Relaxed surfaces of TiCu4Te4 (P-43m)

Miller indices refer to the conventional cell with roughly a = 5.9 Å. A slab's termination, or an adsorbate's site, needn't be the most stable one. Unless it was free, the lattice is the bulk crystal's, which may come from another functional.

A (100) slab (12 Cu, 12 Te and 3 Ti atoms), relaxed in r2SCAN+rVV10 with the first 13 atoms held:
27
Lattice="5.9505 0 0 0 5.9505 0 0 0 31.0854" pbc="T T F"
Te 1.509 1.509 11.834
Te 4.442 4.442 11.834
Cu 0 0 13.301
Cu 2.975 2.975 13.301
Te 4.442 1.509 14.767
Te 1.509 4.442 14.767
Ti 0 0 16.276
Cu 2.975 0 16.276
Cu 0 2.975 16.276
Te 1.509 1.509 17.785
Te 4.442 4.442 17.785
Cu 0 0 19.251
Cu 2.975 2.975 19.251
Cu 2.975 2.975 7.408
Cu 0 0 7.72
Te 4.394 1.557 8.776
Te 1.557 4.394 8.776
Cu 2.975 0 10.322
Cu 0 2.975 10.322
Ti 0 0 10.355
Te 4.438 1.513 20.697
Te 1.513 4.438 20.697
Ti 0 0 22.22
Cu 2.975 0 22.247
Cu 0 2.975 22.247
Te 1.495 1.495 23.711
Te 4.455 4.455 23.711
